Relaxed structures from a DFT study of an O vacancy near the interface of amorphous Al2O3 on bixbyite In2O3(001)

They can include metastable forms and reference structures, such as a clean host or a free molecule. Learned potentials proposed many of the starting structures, and made any amorphous part.

A reaction's end (Al44H2In48O137, charge +2), relaxed in r2SCAN:
231
Lattice="10.1571 0 0 0 10.1571 0 0 0 26.5713" pbc="T T T"
O 6.511 4.057 0.102
O 1.971 4.532 0.281
O 3.883 9.479 0.338
In 2.681 7.78 0.949
In 7.879 2.708 1.107
In 0.086 4.975 1.072
In 7.601 7.765 1.139
In 0.213 9.84 1.059
In 5.292 0.579 1.24
In 2.707 2.793 1.231
In 5.345 5.44 1.248
O 9.313 1.251 2.084
O 1.199 6.449 2.131
O 6.309 9.106 2.129
O 4.207 4.038 2.222
O 4.006 6.799 2.332
O 1.72 9.176 2.405
O 3.665 1.344 2.538
O 8.743 4.144 2.472
O 6.79 6.347 2.517
O 9.073 8.67 2.461
O 6.507 1.752 2.615
O 1.375 3.639 2.681
In 7.825 0.132 3.307
In 2.656 5.253 3.295
In 0.479 7.771 3.633
In 4.918 2.683 3.748
In 9.975 2.68 3.662
In 5.514 7.766 3.651
In 2.66 0.163 3.973
In 7.789 5.231 4.041
O 1.344 1.708 4.823
O 6.439 3.686 4.819
O 9.105 6.816 4.79
O 4.004 8.733 4.752
O 6.79 9.202 4.846
O 8.739 1.273 4.861
O 3.654 4.149 4.9
O 1.732 6.361 4.87
O 9.203 4.035 5.25
O 6.314 6.447 5.229
O 1.249 9.115 5.202
O 4.096 1.344 5.272
In 0.151 0.502 6.197
In 2.68 2.713 6.196
In 7.774 2.699 6.201
In 5.215 4.905 6.214
In 0.158 5.59 6.185
In 2.671 7.785 6.187
In 7.751 7.785 6.18
In 5.226 9.97 6.179
O 6.331 1.363 7.176
O 1.259 4.056 7.191
O 4.097 6.444 7.19
O 9.18 9.127 7.162
O 6.789 4.12 7.545
O 8.732 6.368 7.54
O 3.641 9.212 7.542
O 1.712 1.293 7.575
O 9.103 1.733 7.637
O 1.341 6.825 7.629
O 6.412 8.753 7.616
O 4.011 3.665 7.671
In 7.748 0.17 8.364
In 2.673 5.252 8.39
In 0.49 2.717 8.724
In 5.561 2.692 8.733
In 4.857 7.802 8.713
In 9.954 7.794 8.707
In 7.772 5.24 9.046
In 2.679 0.177 9.078
O 6.402 6.818 9.818
O 6.783 1.256 9.949
O 4.016 1.738 9.945
O 9.114 3.678 9.857
O 1.32 8.769 9.865
O 8.712 9.222 9.918
O 1.709 4.159 9.971
O 3.608 6.393 9.954
O 1.249 1.387 10.342
O 6.358 4.044 10.277
O 9.204 6.454 10.314
O 4.094 9.15 10.327
In 7.771 2.71 11.233
In 5.208 5.569 11.181
In 7.737 7.786 11.204
In 0.106 10.015 11.239
In 5.196 0.523 11.298
In 2.665 2.715 11.297
In 0.141 4.908 11.266
In 2.657 7.829 11.268
O 4.124 4.046 12.177
O 6.274 9.106 12.297
O 9.181 1.39 12.352
O 1.205 6.452 12.421
O 6.816 6.303 12.53
O 6.409 1.796 12.645
O 8.736 4.129 12.603
O 9.04 8.802 12.621
O 1.667 9.222 12.609
O 1.354 3.681 12.726
O 3.998 6.86 12.668
O 3.595 1.318 12.879
In 7.694 0.151 13.375
In 2.708 5.285 13.404
In 5.612 7.575 13.742
In 4.892 2.772 13.821
In 9.96 2.788 13.844
In 0.354 7.831 13.791
In 7.86 5.283 14.121
In 2.404 0.224 14.21
O 3.729 4.213 14.827
O 8.816 7.052 14.792
O 6.761 8.947 15.031
O 4.033 8.954 15.005
O 0.98 1.575 15.108
O 6.627 3.555 15.061
O 8.553 1.07 15.178
O 5.651 1.217 15.233
O 6.1 6.129 15.241
O 9.24 4.129 15.318
H 3.501 8.183 15.31
O 0.985 9.161 15.285
O 2.393 6.499 15.396
Al 7.149 2.001 15.762
Al 5.398 9.793 15.857
Al 7.966 8.026 15.991
Al 10.04 0.235 16.081
H 3.167 1.405 16.245
Al 6.045 4.732 16.291
Al 3.075 4.911 16.336
O 1.515 3.975 16.378
Al 1.778 2.21 16.735
Al 10.06 4.705 16.747
Al 1.651 7.051 16.931
O 9.087 9.066 16.911
O 4.623 4.104 17.137
O 0.005 6.432 17.145
O 7.482 4.815 17.406
O 7.057 7.534 17.393
O 0.577 1.094 17.532
O 7.21 2.027 17.515
O 5.573 9.781 17.554
O 2.772 5.951 17.805
O 1.407 8.426 18.03
O 9.715 3.867 18.34
O 2.39 2.831 18.435
Al 9.784 8.204 18.396
Al 7.953 3.351 18.481
Al 7.603 6.25 18.451
Al 4.133 3.197 18.585
Al 6.429 0.785 18.705
Al 5.836 8.22 18.652
O 4.099 7.947 18.957
Al 0.731 0.736 19.292
O 4.922 1.744 19.317
Al 1.064 3.619 19.402
O 6.202 6.559 19.42
Al 2.57 8.692 19.374
Al 3.32 6.166 19.522
O 8.902 6.962 19.464
O 6.761 9.405 19.627
O 9.693 9.579 19.601
O 2.42 0.254 19.735
O 6.873 3.909 19.723
O 4.259 4.519 19.722
O 7.672 1.48 19.946
O 0.299 2.209 20.209
O 1.844 4.894 20.306
O 2.086 7.327 20.35
Al 5.937 5.312 20.646
Al 8.193 9.861 20.677
Al 3.93 0.994 20.776
Al 6.52 2.575 20.944
O 4.298 6.273 21.23
Al 8.574 6.797 21.294
O 3.108 2.456 21.526
Al 3.723 4.195 21.49
O 5.559 1.225 21.712
Al 9.329 2.292 21.652
O 7.322 5.676 21.74
Al 1.652 6.165 21.706
O 5.473 3.936 21.829
O 7.89 8.386 21.801
O 3.725 9.502 21.759
O 9.15 0.553 22.015
O 10.045 6.121 22.043
O 7.798 2.963 22.097
Al 3.992 7.729 22.222
O 0.187 3.416 22.561
O 2.537 4.666 22.733
O 1.473 0.975 22.928
Al 1.857 2.855 22.866
O 2.409 7.353 22.892
Al 6.951 4.23 23.119
Al 2.92 0.004 23.199
Al 10.151 0.071 23.406
Al 6.946 8.299 23.363
Al 5.732 1.186 23.476
Al 9.947 4.97 23.453
O 5.223 7.759 23.499
O 0.108 8.569 23.948
O 6.907 10.031 23.978
O 4.102 0.938 24.099
O 6.176 2.731 24.157
O 8.425 4.659 24.198
O 6.123 5.407 24.163
O 7.955 7.366 24.436
O 1.703 3.132 24.636
O 0.872 5.867 24.578
Al 1.76 7.718 24.57
O 2.493 9.369 24.657
O 9.496 1.068 24.775
Al 4.838 6.371 24.903
Al 2.35 4.874 25.171
O 4.131 4.598 25.332
Al 7.478 5.789 25.291
Al 7.928 0.369 25.378
Al 9.444 7.78 25.399
O 3.144 6.822 25.46
Al 0.481 2.251 25.587
Al 5.289 3.274 25.581
Al 3.235 0.485 25.75
O 6.029 6.75 26.291
O 0.881 8.079 26.318
O 8.611 9.161 26.304
O 4.23 2.014 26.424
O 1.598 1.168 26.538
O 6.941 1.198 26.509
O 8.796 6.35 26.548
O 9.603 3.237 26.554

A reaction's end (Al44H2In48O137, charge +2), relaxed in r2SCAN:
231
Lattice="10.1571 0 0 0 10.1571 0 0 0 26.5713" pbc="T T T"
O 6.514 4.047 0.106
O 1.972 4.528 0.267
O 3.885 9.473 0.331
In 2.683 7.775 0.946
In 7.88 2.7 1.111
In 0.091 4.966 1.072
In 7.606 7.761 1.137
In 0.217 9.837 1.059
In 5.292 0.573 1.239
In 2.71 2.793 1.223
In 5.35 5.434 1.247
O 9.316 1.246 2.083
O 1.203 6.446 2.127
O 6.312 9.101 2.126
O 4.208 4.034 2.217
O 4.009 6.794 2.325
O 1.723 9.171 2.401
O 3.664 1.341 2.532
O 8.745 4.14 2.472
O 6.794 6.343 2.515
O 9.077 8.666 2.458
O 6.508 1.746 2.614
O 1.376 3.637 2.672
In 7.827 0.127 3.307
In 2.658 5.25 3.293
In 0.481 7.766 3.632
In 5.516 7.763 3.649
In 4.919 2.679 3.745
In 9.978 2.677 3.662
In 2.663 0.158 3.97
In 7.791 5.227 4.04
O 4.004 8.729 4.746
O 1.346 1.703 4.819
O 6.441 3.682 4.816
O 9.107 6.813 4.789
O 6.79 9.198 4.843
O 8.742 1.27 4.86
O 3.655 4.144 4.893
O 1.732 6.356 4.867
O 9.205 4.031 5.248
O 6.317 6.443 5.225
O 1.248 9.112 5.198
O 4.098 1.339 5.266
In 0.152 0.498 6.197
In 2.682 2.707 6.193
In 7.777 2.696 6.202
In 5.217 4.902 6.209
In 0.158 5.587 6.187
In 2.669 7.781 6.186
In 7.751 7.782 6.178
In 5.227 9.966 6.178
O 6.334 1.36 7.171
O 1.26 4.049 7.186
O 4.098 6.441 7.181
O 9.179 9.124 7.163
O 6.791 4.12 7.545
O 8.728 6.364 7.539
O 3.642 9.207 7.534
O 1.714 1.287 7.572
O 9.107 1.73 7.637
O 1.337 6.819 7.629
O 6.413 8.749 7.614
O 4.015 3.662 7.659
In 7.75 0.166 8.365
In 2.676 5.243 8.38
In 0.497 2.709 8.725
In 5.564 2.695 8.729
In 4.859 7.796 8.709
In 9.942 7.788 8.71
In 2.682 0.17 9.074
In 7.763 5.248 9.051
O 6.399 6.823 9.829
O 1.314 8.764 9.85
O 6.787 1.261 9.94
O 4.022 1.734 9.922
O 9.118 3.677 9.853
O 3.618 6.373 9.94
O 8.707 9.223 9.929
O 1.717 4.15 9.965
O 1.254 1.377 10.348
O 6.358 4.053 10.284
O 9.183 6.456 10.32
O 4.092 9.138 10.317
In 7.779 2.711 11.219
In 5.217 5.583 11.21
In 2.649 7.792 11.234
In 7.712 7.797 11.231
In 0.112 10.003 11.243
In 5.201 0.519 11.291
In 2.685 2.709 11.292
In 0.138 4.911 11.253
O 4.141 4.048 12.199
O 6.268 9.123 12.305
O 9.194 1.38 12.374
O 1.182 6.443 12.407
O 6.457 1.807 12.632
O 8.729 4.141 12.606
O 6.77 6.364 12.586
O 9.041 8.799 12.632
O 1.686 9.168 12.581
O 1.339 3.674 12.7
O 3.968 6.831 12.657
O 3.654 1.311 12.818
In 7.694 0.146 13.4
In 2.69 5.275 13.399
In 4.95 2.759 13.807
In 9.945 2.783 13.824
In 5.484 7.656 13.814
In 0.358 7.836 13.789
In 7.849 5.309 14.107
In 2.603 0.036 14.151
H 2.16 2.616 14.642
O 3.531 3.983 14.815
O 8.879 7.002 14.846
O 1.544 1.888 14.903
O 4.188 9.066 14.908
O 6.88 8.986 15.041
O 6.655 3.625 15.052
O 8.751 1.164 15.212
O 5.84 1.265 15.202
O 0.896 9.378 15.168
O 6.084 6.16 15.264
O 9.258 4.084 15.351
O 2.256 6.331 15.356
Al 7.288 2.1 15.752
Al 5.458 9.85 15.814
Al 7.95 7.955 16.004
Al 9.945 0.124 16.199
Al 6.09 4.772 16.327
Al 3.055 4.86 16.319
H 3.338 1.455 16.549
O 1.507 3.935 16.534
Al 10.048 4.682 16.807
Al 1.911 2.199 16.868
Al 1.71 7.007 16.913
O 9.076 8.967 16.97
O 4.638 4.108 17.103
O 0.054 6.417 17.233
O 7.523 4.803 17.436
O 7.045 7.484 17.413
O 0.612 1.093 17.466
O 7.267 2.044 17.499
O 5.639 9.802 17.53
O 2.858 5.962 17.777
O 1.452 8.431 17.954
O 9.72 3.864 18.416
Al 9.85 8.085 18.41
O 2.427 2.815 18.548
Al 7.589 6.219 18.506
Al 4.175 3.212 18.579
Al 7.983 3.298 18.571
Al 5.868 8.25 18.642
Al 6.467 0.808 18.673
O 4.136 7.969 18.966
Al 0.756 0.719 19.276
O 4.973 1.771 19.322
Al 2.592 8.694 19.324
Al 1.079 3.613 19.453
Al 3.377 6.194 19.503
O 6.212 6.6 19.479
O 8.909 6.925 19.497
O 6.807 9.446 19.618
O 9.741 9.54 19.576
O 2.445 0.25 19.702
O 6.874 3.957 19.739
O 4.289 4.543 19.709
O 7.723 1.567 19.893
O 0.317 2.171 20.209
O 1.885 4.883 20.338
O 2.073 7.325 20.288
Al 5.932 5.329 20.678
Al 8.241 9.824 20.664
Al 3.948 1.001 20.767
Al 6.506 2.595 20.936
O 4.284 6.287 21.234
Al 8.579 6.777 21.317
O 3.112 2.454 21.521
Al 3.7 4.205 21.473
Al 9.32 2.281 21.633
O 5.578 1.225 21.701
Al 1.665 6.182 21.687
O 5.457 3.941 21.834
O 7.322 5.67 21.775
O 7.905 8.375 21.798
O 3.734 9.514 21.752
O 9.151 0.541 21.997
O 10.061 6.115 22.039
O 7.793 2.956 22.094
Al 4.001 7.746 22.227
O 0.19 3.413 22.527
O 2.544 4.666 22.755
O 1.471 0.976 22.921
Al 1.858 2.852 22.861
O 2.405 7.373 22.865
Al 6.959 4.222 23.128
Al 2.922 0.014 23.19
Al 10.152 0.07 23.401
Al 9.966 4.96 23.448
Al 6.957 8.296 23.362
Al 5.741 1.186 23.469
O 5.236 7.754 23.495
O 0.112 8.571 23.943
O 6.914 10.028 23.972
O 4.107 0.944 24.089
O 6.186 2.726 24.159
O 8.442 4.652 24.197
O 6.134 5.396 24.174
O 7.966 7.36 24.431
O 1.682 3.135 24.626
O 0.876 5.878 24.572
Al 1.765 7.718 24.558
O 2.503 9.368 24.644
O 9.492 1.069 24.763
Al 4.847 6.361 24.906
Al 2.357 4.875 25.155
O 4.137 4.591 25.336
Al 7.493 5.785 25.29
Al 7.931 0.365 25.377
O 3.152 6.818 25.438
Al 9.455 7.775 25.397
Al 0.477 2.247 25.585
Al 5.295 3.268 25.582
Al 3.239 0.481 25.745
O 6.037 6.747 26.291
O 0.891 8.081 26.31
O 8.618 9.157 26.298
O 4.233 2.007 26.419
O 1.6 1.164 26.528
O 6.942 1.19 26.507
O 8.805 6.347 26.547
O 9.6 3.229 26.556

A reaction's end (Al44H2In48O137, charge +2), relaxed in r2SCAN:
231
Lattice="10.1571 0 0 0 10.1571 0 0 0 26.5713" pbc="T T T"
O 6.506 4.061 0.1
O 1.97 4.535 0.282
O 3.882 9.489 0.327
In 2.682 7.789 0.949
In 7.879 2.713 1.106
In 0.085 4.978 1.079
In 7.606 7.771 1.139
In 0.217 9.85 1.059
In 5.295 0.582 1.234
In 2.71 2.795 1.233
In 5.351 5.445 1.25
O 9.315 1.256 2.08
O 1.204 6.452 2.129
O 6.31 9.108 2.128
O 4.212 4.039 2.222
O 4.01 6.801 2.326
O 1.722 9.179 2.403
O 3.668 1.341 2.536
O 8.746 4.142 2.474
O 6.799 6.347 2.517
O 9.079 8.672 2.46
O 6.511 1.75 2.61
O 1.376 3.638 2.681
In 7.826 0.129 3.308
In 2.663 5.249 3.298
In 0.481 7.765 3.636
In 4.922 2.676 3.748
In 9.982 2.671 3.668
In 5.523 7.759 3.655
In 2.672 0.15 3.976
In 7.792 5.22 4.046
O 1.351 1.691 4.824
O 6.448 3.668 4.825
O 9.113 6.802 4.792
O 4.009 8.717 4.754
O 6.798 9.187 4.848
O 8.748 1.258 4.863
O 3.659 4.132 4.901
O 1.734 6.346 4.869
O 6.321 6.43 5.23
O 1.258 9.098 5.203
O 4.11 1.325 5.271
O 9.207 4.018 5.252
In 0.158 0.479 6.202
In 2.691 2.688 6.2
In 7.783 2.677 6.211
In 5.225 4.883 6.219
In 0.166 5.568 6.191
In 2.677 7.761 6.193
In 7.76 7.766 6.185
In 5.236 9.951 6.188
O 6.345 1.338 7.189
O 1.265 4.025 7.196
O 4.103 6.418 7.184
O 9.191 9.101 7.174
O 8.736 6.339 7.541
O 3.656 9.181 7.543
O 1.728 1.26 7.577
O 9.116 1.704 7.64
O 6.796 4.095 7.555
O 1.347 6.794 7.635
O 6.424 8.729 7.621
O 4.025 3.634 7.673
In 7.763 0.141 8.382
In 2.681 5.212 8.391
In 0.508 2.673 8.733
In 5.575 2.667 8.75
In 4.875 7.766 8.714
In 9.952 7.755 8.719
In 2.696 0.139 9.081
In 7.778 5.213 9.058
O 6.415 6.79 9.83
O 4.039 1.694 9.945
O 9.123 3.629 9.861
O 3.634 6.338 9.935
O 1.329 8.727 9.864
O 8.721 9.185 9.942
O 6.805 1.231 9.965
O 1.727 4.101 9.981
O 1.268 1.329 10.349
O 6.379 4.016 10.3
O 9.196 6.408 10.321
O 4.104 9.107 10.331
In 5.23 5.548 11.206
In 7.741 7.75 11.24
In 2.663 7.756 11.234
In 5.22 0.483 11.311
In 2.683 2.65 11.311
In 7.795 2.676 11.257
In 0.139 4.844 11.262
In 0.131 9.956 11.258
O 4.146 3.995 12.177
O 1.213 6.38 12.341
O 6.304 9.085 12.3
O 9.239 1.345 12.38
O 8.763 4.082 12.635
O 6.787 6.318 12.578
O 3.991 6.803 12.638
O 1.677 9.12 12.627
O 6.459 1.762 12.674
O 1.362 3.598 12.744
O 9.093 8.735 12.657
O 3.636 1.271 12.867
In 7.751 0.108 13.378
In 2.706 5.226 13.364
In 4.925 2.751 13.819
In 5.505 7.626 13.802
In 0.415 7.699 13.8
In 10.015 2.722 13.901
In 7.852 5.274 14.108
In 2.596 10.13 14.18
O 3.685 4.152 14.832
O 8.872 6.979 14.839
O 4.216 9.033 14.923
O 6.914 9.005 15.013
O 6.658 3.607 15.052
O 8.732 1.143 15.173
O 1.298 1.477 15.24
O 2.148 6.375 15.231
O 5.736 1.299 15.293
O 6.083 6.169 15.255
O 9.258 4.094 15.355
O 1.1 8.989 15.396
Al 7.27 2.069 15.749
Al 5.505 9.819 15.796
Al 8.023 8.019 15.99
Al 10.15 0.162 16.122
Al 6.041 4.77 16.285
Al 3.019 4.982 16.274
O 1.468 4.045 16.419
Al 10.035 4.84 16.748
Al 1.664 7.291 16.716
Al 1.561 2.343 16.833
H 2.907 0.385 16.918
O 9.13 9.067 16.917
O 4.611 4.13 17.111
H 3.52 0.711 17.198
O 0.049 6.558 17.189
O 7.504 4.864 17.395
O 7.078 7.573 17.387
O 7.283 2.067 17.506
O 5.637 9.83 17.518
O 0.505 1.128 17.587
O 2.826 6.146 17.649
O 1.437 8.538 18.014
O 9.736 3.923 18.332
O 2.404 2.832 18.388
Al 9.836 8.151 18.394
Al 7.974 3.404 18.472
Al 7.585 6.29 18.456
Al 4.157 3.248 18.565
Al 5.846 8.279 18.624
Al 6.472 0.823 18.681
O 4.116 8.031 18.974
Al 0.697 0.723 19.34
O 4.929 1.78 19.283
Al 1.058 3.642 19.404
Al 3.317 6.242 19.426
O 6.18 6.604 19.404
Al 2.576 8.746 19.37
O 8.896 6.955 19.474
O 6.764 9.445 19.624
O 9.692 9.549 19.619
O 6.867 3.948 19.7
O 4.242 4.583 19.672
O 2.408 0.304 19.752
O 7.686 1.516 19.95
O 0.293 2.233 20.201
O 1.846 4.939 20.238
O 2.068 7.359 20.301
Al 5.924 5.36 20.634
Al 8.192 9.867 20.677
Al 3.93 1.033 20.767
Al 6.512 2.613 20.925
O 4.28 6.305 21.208
Al 8.574 6.814 21.294
Al 3.707 4.256 21.447
O 3.098 2.506 21.485
Al 9.307 2.314 21.638
O 5.549 1.266 21.696
O 7.31 5.703 21.731
Al 1.656 6.202 21.668
O 3.73 9.532 21.745
O 5.454 3.973 21.794
O 7.886 8.403 21.8
O 9.153 0.575 22.005
O 10.052 6.143 22.027
O 7.783 2.995 22.086
Al 3.995 7.757 22.209
O 0.177 3.437 22.537
O 2.507 4.705 22.679
Al 1.853 2.888 22.839
O 1.48 1.003 22.912
O 2.403 7.39 22.863
Al 6.947 4.262 23.107
Al 2.922 0.026 23.188
Al 0 0.097 23.398
Al 9.96 4.992 23.44
Al 6.943 8.323 23.36
Al 5.732 1.215 23.462
O 5.221 7.78 23.491
O 0.108 8.594 23.942
O 6.908 10.059 23.964
O 4.104 0.961 24.086
O 6.17 2.762 24.141
O 8.43 4.69 24.179
O 6.125 5.432 24.156
O 7.955 7.393 24.433
O 1.693 3.17 24.611
O 0.876 5.896 24.57
Al 1.76 7.737 24.552
O 2.495 9.388 24.644
O 9.498 1.092 24.763
Al 4.838 6.386 24.9
Al 2.347 4.902 25.18
O 4.128 4.612 25.313
Al 7.484 5.814 25.28
Al 7.932 0.387 25.37
O 3.142 6.836 25.446
Al 9.448 7.802 25.396
Al 0.485 2.276 25.576
Al 5.285 3.288 25.575
Al 3.237 0.501 25.742
O 6.029 6.76 26.289
O 0.886 8.1 26.312
O 8.614 9.181 26.3
O 4.231 2.026 26.418
O 1.602 1.189 26.524
O 6.938 1.212 26.496
O 9.6 3.252 26.547
O 8.8 6.366 26.541

A reaction's end (Al44H2In48O137, charge +2), relaxed in HSE06:
231
Lattice="10.1571 0 0 0 10.1571 0 0 0 26.5713" pbc="T T T"
O 6.455 4.008 0.159
O 1.945 4.498 0.264
O 3.868 9.497 0.34
In 2.683 7.79 0.953
In 7.865 2.693 1.119
In 0.083 4.954 1.088
In 0.212 9.849 1.074
In 5.289 0.573 1.24
In 2.71 2.79 1.237
In 7.61 7.766 1.15
In 5.357 5.435 1.272
O 9.308 1.244 2.103
O 1.197 6.434 2.135
O 6.31 9.098 2.135
O 4.195 4.043 2.24
O 4.006 6.795 2.329
O 1.713 9.171 2.411
O 3.664 1.34 2.546
O 8.741 4.129 2.486
O 6.798 6.345 2.531
O 9.075 8.669 2.473
O 6.498 1.73 2.625
O 1.374 3.627 2.686
In 7.821 0.124 3.319
In 2.654 5.24 3.303
In 0.478 7.754 3.636
In 9.981 2.665 3.674
In 5.522 7.757 3.66
In 4.915 2.674 3.754
In 2.668 0.147 3.981
In 7.792 5.214 4.054
O 1.349 1.685 4.834
O 6.442 3.665 4.835
O 9.112 6.795 4.803
O 4.011 8.718 4.758
O 8.748 1.257 4.874
O 3.657 4.126 4.912
O 1.73 6.343 4.871
O 6.795 9.182 4.856
O 6.324 6.425 5.237
O 1.257 9.095 5.204
O 4.108 1.323 5.277
O 9.202 4.017 5.259
In 0.157 0.476 6.205
In 2.691 2.686 6.207
In 7.782 2.676 6.215
In 5.223 4.88 6.223
In 0.164 5.566 6.193
In 2.675 7.76 6.187
In 7.759 7.764 6.19
In 5.238 9.954 6.189
O 6.348 1.337 7.201
O 1.264 4.024 7.201
O 4.097 6.416 7.182
O 9.187 9.104 7.181
O 3.655 9.179 7.54
O 1.722 1.263 7.581
O 9.114 1.707 7.65
O 6.798 4.093 7.569
O 8.739 6.34 7.553
O 1.343 6.792 7.63
O 6.423 8.737 7.621
O 4.029 3.639 7.679
In 7.762 0.144 8.387
In 2.677 5.214 8.386
In 0.503 2.675 8.738
In 4.871 7.769 8.701
In 9.953 7.753 8.717
In 5.582 2.67 8.755
In 2.699 0.14 9.074
In 7.783 5.211 9.066
O 6.412 6.793 9.815
O 4.048 1.688 9.932
O 9.127 3.628 9.904
O 3.625 6.353 9.923
O 1.33 8.728 9.861
O 8.728 9.182 9.939
O 6.805 1.237 9.981
O 1.716 4.103 9.973
O 1.274 1.325 10.343
O 6.395 4.018 10.319
O 9.187 6.403 10.331
O 4.107 9.111 10.322
In 5.217 5.563 11.174
In 2.667 7.775 11.233
In 7.735 7.764 11.225
In 5.218 0.478 11.313
In 2.691 2.65 11.283
In 7.795 2.67 11.28
In 0.145 4.848 11.273
In 0.142 9.948 11.254
O 4.137 4.012 12.132
O 9.231 1.339 12.341
O 1.214 6.384 12.337
O 6.319 9.096 12.309
O 6.758 6.335 12.542
O 3.993 6.816 12.62
O 1.684 9.127 12.632
O 6.463 1.742 12.713
O 1.385 3.608 12.727
O 8.807 4.069 12.731
O 9.093 8.735 12.654
O 3.647 1.271 12.832
In 7.772 0.107 13.401
In 2.719 5.245 13.355
In 4.917 2.78 13.75
In 5.493 7.642 13.793
In 0.402 7.692 13.787
In 10.112 2.626 13.859
In 7.775 5.294 14.057
In 2.615 10.131 14.201
O 3.753 4.195 14.79
O 8.841 6.925 14.812
O 4.236 9.027 14.91
O 6.653 3.608 15.007
O 6.898 9.03 15.039
O 8.732 1.07 15.136
O 1.2 1.347 15.1
O 6.103 6.175 15.241
O 2.132 6.285 15.214
O 5.466 1.373 15.392
O 1.126 8.869 15.401
O 9.169 3.709 15.566
Al 7.827 2.477 15.793
Al 5.49 9.808 15.838
Al 7.997 7.973 15.993
Al 0.045 0.094 16.094
H 4.979 1.812 16.106
Al 6.019 4.759 16.277
Al 2.996 4.913 16.257
O 1.486 3.9 16.371
H 3.316 1.542 16.521
Al 1.625 7.21 16.683
Al 1.837 2.172 16.786
Al 10.064 4.668 16.823
O 9.151 9 16.888
O 4.595 4.098 17.091
O 0.037 6.423 17.137
O 7.309 2.113 17.427
O 7.463 4.825 17.394
O 7.076 7.546 17.416
O 0.618 1.056 17.527
O 5.663 9.851 17.547
O 2.801 6.086 17.631
O 1.422 8.441 18.004
O 9.706 3.904 18.43
Al 9.833 8.106 18.381
O 2.37 2.862 18.48
Al 7.557 6.225 18.486
Al 6.511 0.893 18.643
Al 4.108 3.247 18.561
Al 7.957 3.322 18.615
Al 5.891 8.313 18.662
O 4.145 8.004 18.937
Al 0.752 0.709 19.288
O 4.969 1.834 19.291
Al 2.596 8.712 19.316
Al 1.057 3.612 19.45
Al 3.311 6.221 19.403
O 6.237 6.696 19.506
O 8.906 6.922 19.469
O 6.843 9.547 19.626
O 9.728 9.532 19.595
O 2.455 0.267 19.714
O 6.866 4.097 19.734
O 4.247 4.604 19.654
O 7.713 1.762 19.813
O 0.307 2.172 20.208
O 1.862 4.92 20.279
O 2.099 7.349 20.294
Al 5.905 5.414 20.685
Al 8.277 9.746 20.692
Al 3.943 1.036 20.754
Al 6.467 2.688 20.906
O 4.27 6.306 21.221
Al 8.575 6.758 21.29
Al 3.67 4.261 21.422
O 3.091 2.494 21.483
Al 9.274 2.3 21.597
O 5.567 1.284 21.672
Al 1.668 6.199 21.669
O 5.421 3.991 21.803
O 7.297 5.705 21.802
O 7.907 8.352 21.801
O 3.747 9.54 21.759
O 9.119 0.559 21.983
O 10.062 6.126 22.022
O 7.759 2.99 22.079
Al 3.985 7.76 22.214
O 0.155 3.423 22.497
O 2.495 4.691 22.696
Al 1.829 2.878 22.821
O 1.464 0.993 22.909
O 2.396 7.393 22.865
Al 6.954 4.255 23.125
Al 2.921 0.038 23.185
Al 10.142 0.102 23.395
Al 5.733 1.22 23.441
Al 9.978 4.974 23.433
Al 6.94 8.306 23.36
O 5.227 7.753 23.486
O 0.109 8.606 23.951
O 6.901 10.048 23.954
O 4.105 0.97 24.081
O 6.173 2.753 24.153
O 8.447 4.695 24.186
O 6.136 5.407 24.2
O 7.959 7.41 24.448
O 1.639 3.17 24.591
O 0.878 5.899 24.567
Al 1.767 7.738 24.557
O 2.506 9.389 24.639
O 9.477 1.09 24.756
Al 4.836 6.363 24.917
Al 2.33 4.884 25.165
O 4.109 4.601 25.302
Al 7.505 5.837 25.273
Al 7.92 0.372 25.37
Al 9.459 7.812 25.406
O 3.147 6.836 25.461
Al 0.464 2.271 25.581
Al 5.271 3.282 25.577
Al 3.233 0.5 25.742
O 6.034 6.737 26.308
O 0.894 8.107 26.319
O 8.621 9.182 26.315
O 4.215 2.017 26.422
O 1.586 1.187 26.526
O 6.936 1.182 26.515
O 8.803 6.371 26.55
O 9.578 3.232 26.568
